Relaxed surfaces of Zn9Cu7 (Pm-3m)

Miller indices refer to the conventional cell with roughly a = 5.8 Å. A slab's termination, or an adsorbate's site, needn't be the most stable one. Unless it was free, the lattice is the bulk crystal's, which may come from another functional.

A (110) slab (21 Cu and 27 Zn atoms), relaxed in LDA with the first 16 atoms held:
48
Lattice="5.7642 0 0 0 8.1518 0 0 0 24.3559" pbc="T T F"
Zn 1.459 4.076 11.146
Zn 4.305 4.076 11.146
Zn 1.459 0 11.198
Zn 4.305 0 11.198
Cu 0 2.038 11.172
Cu 2.882 2.038 11.172
Cu 0 6.114 11.172
Cu 2.882 6.114 11.172
Cu 0 0 13.21
Cu 2.882 0 13.21
Zn 1.459 2.012 13.21
Zn 4.305 2.012 13.21
Zn 0 4.076 13.21
Cu 2.882 4.076 13.21
Zn 1.459 6.14 13.21
Zn 4.305 6.14 13.21
Zn 1.521 0 6.917
Zn 4.244 0 6.917
Zn 1.388 4.076 7.014
Zn 4.376 4.076 7.014
Cu 0 1.99 7.191
Cu 2.882 2.068 7.177
Cu 2.882 6.084 7.177
Cu 0 6.162 7.191
Zn 0 0 9.031
Cu 2.882 0 9.139
Cu 0 4.076 9.144
Cu 2.882 4.076 9.059
Zn 1.461 2.064 9.161
Zn 4.303 2.064 9.161
Zn 1.461 6.088 9.161
Zn 4.303 6.088 9.161
Cu 0 2.089 15.217
Cu 0 6.063 15.217
Zn 1.378 0 15.251
Zn 4.386 0 15.251
Cu 2.882 1.981 15.255
Zn 1.506 4.076 15.272
Zn 4.258 4.076 15.272
Cu 2.882 6.17 15.255
Cu 2.882 0 17.177
Cu 0 4.076 17.183
Zn 1.45 2.064 17.342
Zn 4.314 2.064 17.342
Cu 2.882 4.076 17.286
Zn 1.45 6.087 17.342
Zn 4.314 6.087 17.342
Zn 0 0 17.512

A (211) slab (35 Cu and 45 Zn atoms), relaxed in LDA with the first 32 atoms held:
80
Lattice="8.1518 0 0 0 9.9839 0 0 0 24.7747" pbc="T T F"
Cu 0 1.664 10.615
Cu 4.076 1.664 10.615
Zn 0 4.128 10.615
Zn 4.076 4.171 10.585
Zn 0 6.656 10.615
Cu 4.076 6.656 10.615
Zn 4.076 9.141 10.645
Zn 0 9.184 10.615
Cu 2.038 0 11.792
Cu 6.114 0 11.792
Zn 2.012 2.485 11.776
Zn 6.14 2.485 11.776
Cu 2.038 4.992 11.792
Cu 6.114 4.992 11.792
Zn 2.064 7.499 11.807
Zn 6.088 7.499 11.807
Zn 0 0.843 12.938
Zn 4.076 0.8 12.968
Cu 0 3.328 12.968
Zn 4.076 3.328 12.968
Zn 0 5.813 12.998
Zn 4.076 5.856 12.968
Cu 0 8.32 12.968
Cu 4.076 8.32 12.968
Cu 2.038 1.664 14.145
Cu 6.114 1.664 14.145
Cu 2.038 6.656 14.145
Cu 6.114 6.656 14.145
Zn 2.064 9.141 14.13
Zn 6.088 9.141 14.13
Zn 2.012 4.171 14.16
Zn 6.14 4.171 14.16
Zn 4.076 0.529 7.287
Zn 2.023 4.3 7.316
Zn 6.129 4.3 7.316
Zn 1.955 9.271 7.297
Zn 6.197 9.271 7.297
Cu 1.993 1.773 7.398
Cu 6.158 1.773 7.398
Cu 2.039 6.758 7.425
Cu 6.113 6.758 7.425
Zn 4.076 2.935 8.034
Zn 0 7.917 8.036
Zn 4.076 7.965 8.022
Zn 0 2.941 8.09
Cu 4.076 5.471 8.072
Cu 0 0.47 8.215
Cu 0 5.454 8.177
Zn 2.118 0.65 9.517
Zn 6.034 0.65 9.517
Cu 2.055 3.119 9.513
Cu 6.097 3.119 9.513
Zn 2.087 5.637 9.531
Zn 6.064 5.637 9.531
Cu 2.044 8.134 9.525
Cu 6.108 8.134 9.525
Zn 0 2.704 15.225
Cu 4.076 5.167 15.222
Zn 0 7.632 15.226
Zn 4.076 7.644 15.219
Zn 0 0.204 15.253
Cu 4.076 0.186 15.259
Zn 4.076 2.647 15.258
Cu 0 5.185 15.267
Cu 2.036 2.842 16.64
Cu 6.116 2.842 16.64
Zn 2.034 5.361 16.709
Zn 6.117 5.361 16.709
Cu 2.04 7.84 16.651
Cu 6.112 7.84 16.651
Zn 2.051 0.376 16.807
Zn 6.101 0.376 16.807
Cu 0 1.547 17.347
Cu 4.076 1.56 17.38
Cu 0 6.539 17.35
Zn 0 4.003 17.457
Zn 4.076 4.002 17.457
Zn 4.076 6.552 17.482
Zn 0 8.989 17.497
Zn 4.076 9.028 17.457

A (321) slab (49 Cu and 63 Zn atoms), relaxed in LDA with the first 40 atoms held:
112
Lattice="9.9839 0 0 3.328 12.4521 0 0 0 24.9436" pbc="T T F"
Cu 4.992 1.334 10.921
Zn 7.499 1.306 10.931
Cu 9.984 1.334 10.921
Zn 2.485 1.363 10.912
Zn 4.171 7.566 10.892
Cu 6.656 7.56 10.921
Cu 11.648 7.56 10.921
Zn 9.141 7.555 10.951
Zn 2.485 5.314 11.672
Cu 4.992 5.337 11.692
Cu 9.984 5.337 11.692
Zn 7.499 5.359 11.711
Zn 4.128 11.563 11.692
Zn 6.656 11.563 11.692
Zn 9.184 11.563 11.692
Cu 11.648 11.563 11.692
Zn 0.843 3.119 12.432
Cu 3.328 3.113 12.462
Zn 5.813 3.107 12.491
Cu 8.32 3.113 12.462
Cu 4.992 9.339 12.462
Zn 7.499 9.311 12.472
Cu 9.984 9.339 12.462
Zn 12.469 9.368 12.452
Cu 1.664 0.889 13.232
Cu 6.656 0.889 13.232
Zn 9.141 0.867 13.213
Zn 3.328 7.116 13.232
Zn 5.856 7.116 13.232
Cu 8.32 7.116 13.232
Zn 10.784 7.116 13.232
Zn 4.171 0.912 13.252
Cu 1.664 4.892 14.002
Zn 4.171 4.863 14.012
Cu 6.656 4.892 14.002
Zn 9.141 4.92 13.993
Cu 3.328 11.118 14.002
Zn 5.813 11.112 14.032
Cu 8.32 11.118 14.002
Zn 10.827 11.124 13.973
Zn 3.295 12.223 7.24
Zn 5.847 12.245 7.265
Cu 8.296 12.229 7.334
Zn 10.793 12.195 7.253
Zn 4.332 10.025 7.774
Zn 9.286 10.079 7.794
Cu 6.814 10.103 7.932
Cu 11.81 10.063 7.937
Zn 2.595 3.924 8.042
Zn 7.599 3.936 8.008
Zn 6.169 1.763 8.143
Cu 5.058 3.913 8.157
Cu 10.045 3.91 8.153
Zn 1.176 1.759 8.334
Cu 8.68 1.746 8.429
Cu 3.711 1.761 8.413
Zn 2.749 7.896 8.547
Zn 10.204 7.902 8.475
Zn 7.679 7.941 8.565
Cu 5.204 7.952 8.66
Zn 6.25 5.832 9.13
Cu 3.789 5.798 9.245
Cu 8.765 5.823 9.23
Zn 11.245 5.785 9.214
Zn 7.297 12.02 9.442
Cu 9.759 12.047 9.446
Cu 4.779 12.003 9.476
Zn 12.282 11.997 9.478
Cu 3.293 9.81 10.13
Zn 5.785 9.785 10.141
Cu 1.435 3.504 10.184
Zn 3.919 3.519 10.229
Zn 6.417 3.484 10.186
Zn 8.972 3.527 10.232
Cu 8.285 9.825 10.172
Zn 10.774 9.814 10.165
Zn 7.463 2.633 14.749
Cu 6.893 8.946 14.722
Cu 11.869 8.939 14.701
Zn 4.377 8.975 14.708
Zn 9.358 8.969 14.707
Zn 2.539 2.62 14.753
Cu 5.006 2.614 14.828
Zn 9.981 2.663 14.834
Zn 1.057 0.411 15.446
Cu 3.582 0.426 15.473
Zn 6.059 0.35 15.466
Cu 8.55 0.46 15.46
Zn 7.083 6.643 15.734
Cu 4.553 6.658 15.656
Cu 9.545 6.663 15.662
Zn 2.081 6.635 15.781
Cu 3.103 4.485 16.213
Cu 8.117 4.48 16.208
Zn 5.607 4.557 16.353
Zn 10.597 4.602 16.464
Cu 4.589 10.701 16.557
Zn 7.098 10.701 16.627
Zn 12.108 10.714 16.61
Cu 8.253 8.538 16.774
Cu 3.261 8.557 16.756
Zn 5.724 8.526 16.866
Zn 10.738 8.493 16.863
Cu 1.456 2.393 16.976
Cu 6.452 2.377 16.97
Zn 3.954 2.428 17.158
Zn 9.538 10.631 17.174
Zn 8.947 2.45 17.265
Cu 9.98 0.262 17.536
Zn 2.461 0.258 17.648
Cu 4.986 0.287 17.567
Zn 7.492 0.32 17.699

A (210) slab (28 Cu and 36 Zn atoms), relaxed in LDA with the first 28 atoms held:
64
Lattice="5.7642 0 0 0 12.8892 0 0 0 24.4184" pbc="T T F"
Zn 0 2.578 10.268
Cu 2.882 2.578 10.268
Cu 0 9.022 10.268
Cu 2.882 9.022 10.268
Zn 1.459 4.536 10.92
Zn 4.305 4.536 10.92
Zn 1.459 10.964 10.887
Zn 4.305 10.964 10.887
Cu 0 0 11.556
Cu 2.882 0 11.556
Cu 0 6.445 11.556
Cu 2.882 6.445 11.556
Zn 1.459 1.925 12.226
Zn 4.305 1.925 12.226
Zn 1.459 8.353 12.193
Zn 4.305 8.353 12.193
Cu 0 3.867 12.845
Cu 2.882 3.867 12.845
Zn 0 10.311 12.845
Cu 2.882 10.311 12.845
Zn 1.459 5.808 13.465
Zn 4.305 5.808 13.465
Zn 1.459 12.269 13.498
Zn 4.305 12.269 13.498
Cu 0 1.289 14.134
Cu 2.882 1.289 14.134
Cu 0 7.734 14.134
Cu 2.882 7.734 14.134
Zn 1.38 12.435 7.208
Zn 4.385 12.435 7.208
Zn 0 7.601 7.727
Cu 2.882 1.374 7.821
Cu 0 1.453 7.849
Cu 2.882 7.685 7.913
Zn 1.491 3.351 8.204
Zn 4.273 3.351 8.204
Zn 1.449 9.637 8.153
Zn 4.315 9.637 8.153
Cu 0 5.181 8.931
Cu 2.882 11.486 8.899
Cu 2.882 5.22 8.952
Cu 0 11.434 8.972
Zn 1.457 0.563 9.658
Zn 4.307 0.563 9.658
Zn 1.425 7.047 9.68
Zn 4.339 7.047 9.68
Zn 1.437 3.291 14.713
Zn 4.327 3.291 14.713
Zn 1.47 9.663 14.777
Zn 4.294 9.663 14.777
Cu 0 11.664 15.384
Cu 2.882 11.659 15.429
Cu 2.882 5.13 15.461
Zn 0 5.032 15.836
Zn 1.468 7.046 16.12
Zn 4.296 7.046 16.12
Zn 1.437 0.584 16.227
Zn 4.327 0.584 16.227
Cu 2.882 2.539 16.44
Cu 0 2.529 16.453
Cu 0 8.931 16.617
Cu 2.882 8.963 16.673
Zn 1.405 10.826 17.208
Zn 4.359 10.826 17.208
